Relaxed surfaces of GeSb4Te7 (P-3m1)

Miller indices refer to the conventional cell with roughly a = 4.3 Å, c = 24.6 Å. A slab's termination, or an adsorbate's site, needn't be the most stable one. Unless it was free, the lattice is the bulk crystal's, which may come from another functional.

A (0001) slab (2 Ge, 8 Sb and 14 Te atoms), relaxed in r2SCAN+rVV10:
24
Lattice="4.2703 0 0 0 7.3965 0 0 0 38.3349" pbc="T T F"
Ge 0 7.283 7.447
Te 2.135 1.191 8.721
Te 0 4.92 8.731
Sb 2.135 6.071 10.579
Sb 0 2.348 10.977
Te 0 7.313 12.425
Te 2.135 3.705 12.474
Te 2.135 1.225 15.476
Te 0 4.934 15.497
Sb 0 2.457 17.177
Sb 2.135 6.169 17.199
Te 0 0.003 19.174
Te 2.135 3.695 19.16
Sb 0 4.926 21.136
Sb 2.135 1.241 21.158
Te 2.135 6.161 22.838
Te 0 2.473 22.859
Te 2.135 3.782 25.91
Te 0 7.39 25.861
Sb 2.135 1.351 27.358
Sb 0 5.024 27.756
Te 0 2.507 29.614
Te 2.135 6.175 29.604
Ge 2.135 3.812 30.888

A (10-14) slab (4 Ge, 16 Sb and 28 Te atoms), relaxed in r2SCAN+rVV10 with the first 24 atoms held:
48
Lattice="4.2703 0 0 0 28.2395 0 0 0 24.4003" pbc="T T F"
Te 2.135 2.641 10.29
Sb 0 0.548 10.451
Te 0 14.677 10.456
Te 2.135 26.436 10.452
Sb 2.135 7.91 10.636
Te 0 10.245 10.625
Sb 2.135 12.58 10.614
Ge 0 24.365 10.625
Te 0 5.813 10.794
Sb 0 19.942 10.8
Te 2.135 22.294 10.798
Te 2.135 17.85 10.96
Te 0 0.704 13.44
Te 2.135 12.74 13.606
Te 0 24.499 13.602
Sb 2.135 26.85 13.601
Sb 0 5.973 13.787
Te 2.135 8.308 13.775
Sb 0 10.643 13.764
Ge 2.135 22.428 13.775
Te 2.135 3.876 13.944
Sb 2.135 18.005 13.95
Te 0 20.356 13.949
Te 0 15.912 14.11
Te 0 4.721 7.247
Te 0 0.149 7.359
Sb 2.135 2.809 7.419
Te 2.135 16.748 7.351
Te 2.135 12.264 7.507
Sb 0 14.84 7.573
Sb 0 10.144 7.732
Ge 2.135 26.577 7.683
Te 2.135 7.878 7.803
Te 0 24.241 7.824
Te 0 19.872 7.93
Sb 2.135 22.053 7.911
Sb 0 24.739 16.489
Te 2.135 26.92 16.47
Te 0 10.675 16.597
Te 2.135 22.552 16.576
Sb 2.135 8.409 16.668
Ge 0 20.216 16.718
Sb 2.135 3.713 16.828
Te 0 6.289 16.893
Te 0 1.805 17.049
Sb 0 15.744 16.981
Te 2.135 18.404 17.042
Te 2.135 13.832 17.153

A (10-13) slab (8 Ge, 32 Sb and 56 Te atoms), relaxed in r2SCAN+rVV10 with the first 34 atoms held:
96
Lattice="8.5407 0 0 2.1352 26.4902 0 0 0 27.713" pbc="T T F"
Te 2.135 18.512 11.606
Te 6.406 18.512 11.606
Sb 2.135 13.239 11.888
Sb 6.406 13.239 11.888
Te 4.27 10.922 12.177
Te 8.541 10.922 12.177
Sb 2.135 8.605 12.466
Sb 6.406 8.605 12.466
Te 2.135 3.332 12.749
Te 6.406 3.332 12.749
Te 4.27 6.541 12.872
Te 8.541 6.541 12.872
Sb 4.27 1.273 13.157
Sb 8.541 1.273 13.157
Te 4.27 25.428 13.438
Te 8.541 25.428 13.438
Ge 2.135 23.392 13.856
Ge 6.406 23.392 13.856
Te 4.27 21.356 14.275
Te 8.541 21.356 14.275
Sb 2.135 19.022 14.556
Sb 6.406 19.022 14.556
Te 2.135 13.753 14.841
Te 6.406 13.753 14.841
Te 4.27 16.963 14.964
Te 8.541 16.963 14.964
Sb 4.27 11.69 15.247
Sb 8.541 11.69 15.247
Te 2.135 9.373 15.536
Te 6.406 9.373 15.536
Sb 4.27 7.056 15.825
Sb 8.541 7.056 15.825
Te 4.27 1.783 16.107
Te 8.541 1.783 16.107
Ge 2.135 26.343 7.383
Te 4.222 24.584 7.595
Te 8.589 24.584 7.594
Sb 2.135 22.452 8.044
Sb 6.406 21.978 8.118
Te 2.135 16.992 8.154
Te 6.405 17.025 8.215
Te 4.235 20.133 8.332
Te 8.577 20.133 8.332
Sb 4.275 15.153 8.685
Sb 8.535 15.154 8.685
Te 2.135 12.578 8.84
Te 6.405 12.577 8.843
Sb 4.269 10.493 9.312
Sb 8.542 10.489 9.313
Te 4.27 5.106 9.49
Te 8.541 5.092 9.479
Te 2.135 8.259 9.648
Te 6.406 8.258 9.648
Sb 2.138 3.216 9.859
Sb 6.402 3.217 9.859
Te 4.271 0.572 10.085
Te 8.541 0.566 10.056
Ge 4.341 25.194 10.343
Ge 8.47 25.192 10.343
Te 2.136 22.898 10.916
Te 6.406 22.915 10.852
Sb 4.228 20.581 11.269
Sb 8.583 20.582 11.268
Te 4.267 15.334 11.573
Te 8.544 15.334 11.573
Te 2.138 4.961 16.14
Te 6.402 4.961 16.14
Sb 4.312 26.203 16.444
Sb 8.498 26.203 16.445
Te 6.405 23.886 16.797
Te 2.134 23.87 16.861
Ge 4.2 21.591 17.37
Ge 8.612 21.592 17.37
Te 2.135 19.723 17.628
Te 6.405 19.728 17.657
Sb 4.267 17.078 17.854
Sb 8.545 17.078 17.854
Te 4.271 12.036 18.065
Te 8.54 12.036 18.065
Te 2.135 15.189 18.223
Te 6.405 15.202 18.234
Sb 2.137 9.802 18.401
Sb 6.404 9.805 18.4
Te 4.27 7.717 18.873
Te 8.541 7.718 18.87
Sb 2.131 5.142 19.028
Sb 6.411 5.141 19.028
Te 2.171 0.162 19.381
Te 6.369 0.162 19.381
Te 8.541 3.269 19.498
Te 4.27 3.302 19.559
Sb 2.135 24.807 19.595
Sb 6.405 24.332 19.669
Te 4.318 22.201 20.118
Te 8.492 22.201 20.118
Ge 6.405 20.442 20.33

A (10-12) slab (3 Ge, 12 Sb and 21 Te atoms), relaxed in r2SCAN+rVV10 with the first 12 atoms held:
36
Lattice="4.2703 0 0 0 25.1664 0 0 0 24.2891" pbc="T T F"
Te 0 11.496 10.675
Ge 2.135 24.079 10.675
Sb 2.135 9.239 11.27
Te 0 22.118 11.361
Te 0 7.248 11.948
Sb 2.135 19.841 11.951
Te 2.135 4.05 12.254
Te 0 17.855 12.63
Sb 0 2.064 12.934
Te 2.135 14.658 12.937
Te 2.135 24.954 13.523
Sb 0 12.667 13.614
Te 2.135 12.749 7.215
Ge 0 25.064 7.476
Te 2.135 23.285 7.798
Sb 0 10.787 7.861
Te 2.135 8.52 8.603
Te 0 5.313 8.742
Sb 0 20.888 8.717
Te 2.135 18.923 8.952
Te 0 15.849 9.315
Sb 2.135 3.52 9.411
Sb 2.135 13.992 9.895
Te 0 0.781 10.013
Ge 0 22.817 14.395
Te 2.135 10.519 14.518
Te 2.135 20.93 14.72
Sb 0 7.668 14.809
Te 2.135 5.872 15.468
Sb 0 18.466 15.453
Te 0 2.763 15.676
Te 2.135 16.69 16.221
Sb 2.135 0.561 16.28
Te 0 13.693 16.528
Te 0 23.658 16.94
Sb 2.135 11.784 16.989
